Relaxed structures from a DFT study of Si vacancy in NbSi2 (P6222)

They can include metastable forms and reference structures, such as a clean host or a free molecule. Learned potentials proposed many of the starting structures, and made any amorphous part.

A periodic cell (Nb54Si107), relaxed in r2SCAN:
161
Lattice="0 0 13.1637 14.3827 0 0 7.1914 12.4558 0" pbc="T T T"
Si 1.184 0.707 1.12
Si 5.916 0.665 1.118
Si 10.73 0.658 1.095
Nb 3.61 2.083 1.057
Nb 8.396 2.078 1.097
Nb 13.18 2.072 1.093
Si 6.051 3.494 1.095
Si 10.847 3.491 1.098
Si 3.51 4.775 1.14
Si 8.33 4.811 1.1
Si 13.14 4.805 1.085
Nb 5.989 6.227 1.098
Nb 10.785 6.226 1.097
Nb 15.581 6.24 1.097
Si 8.447 7.644 1.099
Si 13.244 7.644 1.098
Si 18.037 7.642 1.101
Si 5.936 8.963 1.1
Si 10.733 8.961 1.096
Si 15.523 8.961 1.096
Nb 8.393 10.383 1.103
Nb 13.189 10.377 1.097
Nb 17.982 10.384 1.097
Si 10.852 11.8 1.094
Si 15.637 11.801 1.1
Si 20.443 11.806 1.098
Si 15.673 3.464 1.157
Nb 7.186 0.004 3.293
Nb 11.99 0.004 3.29
Si 9.588 1.315 3.291
Si 4.688 1.39 3.306
Si 14.488 1.39 3.277
Si 7.18 2.822 3.289
Si 11.996 2.822 3.293
Nb 9.588 4.149 3.291
Nb 4.829 4.16 3.295
Nb 14.347 4.16 3.288
Si 16.779 5.404 3.291
Si 7.181 5.454 3.298
Si 11.995 5.454 3.285
Si 4.787 6.977 3.288
Si 9.588 6.981 3.291
Si 14.389 6.977 3.295
Nb 7.19 8.303 3.292
Nb 11.986 8.303 3.291
Nb 16.779 8.291 3.292
Si 9.588 9.615 3.292
Si 14.383 9.618 3.293
Si 19.176 9.618 3.29
Si 16.779 11.143 3.291
Si 7.186 11.154 3.293
Si 11.99 11.154 3.29
Nb 9.588 12.384 3.291
Si 3.503 3.464 5.427
Si 15.666 4.775 5.443
Si 3.609 0.707 5.463
Si 8.446 0.658 5.488
Si 13.26 0.665 5.465
Nb 5.996 2.072 5.49
Nb 10.78 2.078 5.485
Nb 15.567 2.083 5.526
Si 8.329 3.491 5.485
Si 13.125 3.494 5.488
Si 6.036 4.805 5.498
Si 10.846 4.811 5.483
Nb 8.391 6.226 5.486
Nb 13.187 6.227 5.485
Nb 17.978 6.239 5.486
Si 5.932 7.644 5.485
Si 10.729 7.644 5.484
Si 15.522 7.642 5.481
Si 8.443 8.961 5.487
Si 13.241 8.963 5.483
Si 18.036 8.961 5.487
Nb 10.783 10.383 5.48
Nb 15.577 10.384 5.486
Nb 20.37 10.377 5.486
Si 8.324 11.8 5.488
Si 13.116 11.806 5.484
Si 17.922 11.801 5.483
Si 3.543 4.787 7.647
Si 1.15 0.665 7.677
Si 5.931 0.656 7.68
Si 10.731 0.658 7.679
Nb 3.601 2.077 7.692
Nb 8.393 2.076 7.682
Nb 13.193 2.074 7.673
Si 6.047 3.491 7.68
Si 10.847 3.496 7.678
Si 15.646 3.498 7.683
Si 8.329 4.81 7.679
Si 13.131 4.811 7.677
Nb 5.992 6.229 7.684
Nb 10.787 6.227 7.68
Nb 15.584 6.226 7.67
Si 8.447 7.645 7.68
Si 13.244 7.645 7.679
Si 18.034 7.644 7.682
Si 5.934 8.962 7.681
Si 10.727 8.965 7.678
Si 15.524 8.96 7.676
Nb 8.388 10.379 7.679
Nb 13.185 10.379 7.679
Nb 17.981 10.383 7.679
Si 10.848 11.809 7.668
Si 15.642 11.797 7.68
Si 20.433 11.803 7.675
Nb 2.397 -0.001 9.873
Si 4.793 1.314 9.878
Si 9.588 1.314 9.873
Si 14.383 1.314 9.869
Si 2.397 2.843 9.873
Si 7.187 2.833 9.873
Si 11.989 2.833 9.873
Nb 9.588 4.149 9.873
Nb 4.794 4.154 9.871
Nb 14.382 4.154 9.875
Si 7.19 5.465 9.876
Si 11.986 5.465 9.87
Si 16.779 5.47 9.873
Si 4.789 6.984 9.878
Si 9.588 6.988 9.873
Si 14.387 6.984 9.869
Nb 7.19 8.303 9.875
Nb 11.986 8.303 9.871
Nb 16.779 8.303 9.873
Si 9.588 9.622 9.873
Si 14.383 9.619 9.873
Si 19.176 9.619 9.874
Si 7.193 11.14 9.875
Si 11.983 11.14 9.872
Si 16.779 11.138 9.873
Nb 14.383 12.454 9.872
Nb 19.176 12.454 9.875
Si 3.644 0.665 12.07
Si 8.445 0.658 12.068
Si 13.244 0.656 12.066
Nb 5.983 2.074 12.074
Nb 10.783 2.076 12.064
Nb 15.575 2.077 12.055
Si 3.53 3.498 12.064
Si 8.329 3.496 12.069
Si 13.129 3.491 12.067
Si 6.045 4.811 12.069
Si 10.847 4.81 12.067
Si 15.633 4.787 12.099
Nb 8.389 6.227 12.067
Nb 13.184 6.229 12.063
Nb 17.975 6.226 12.076
Si 5.932 7.645 12.068
Si 10.729 7.645 12.067
Si 15.524 7.644 12.065
Si 8.449 8.965 12.069
Si 13.242 8.962 12.065
Si 18.035 8.96 12.07
Nb 10.787 10.378 12.068
Nb 15.578 10.383 12.067
Nb 20.374 10.379 12.068
Si 8.328 11.809 12.079
Si 13.126 11.803 12.071
Si 17.917 11.797 12.067
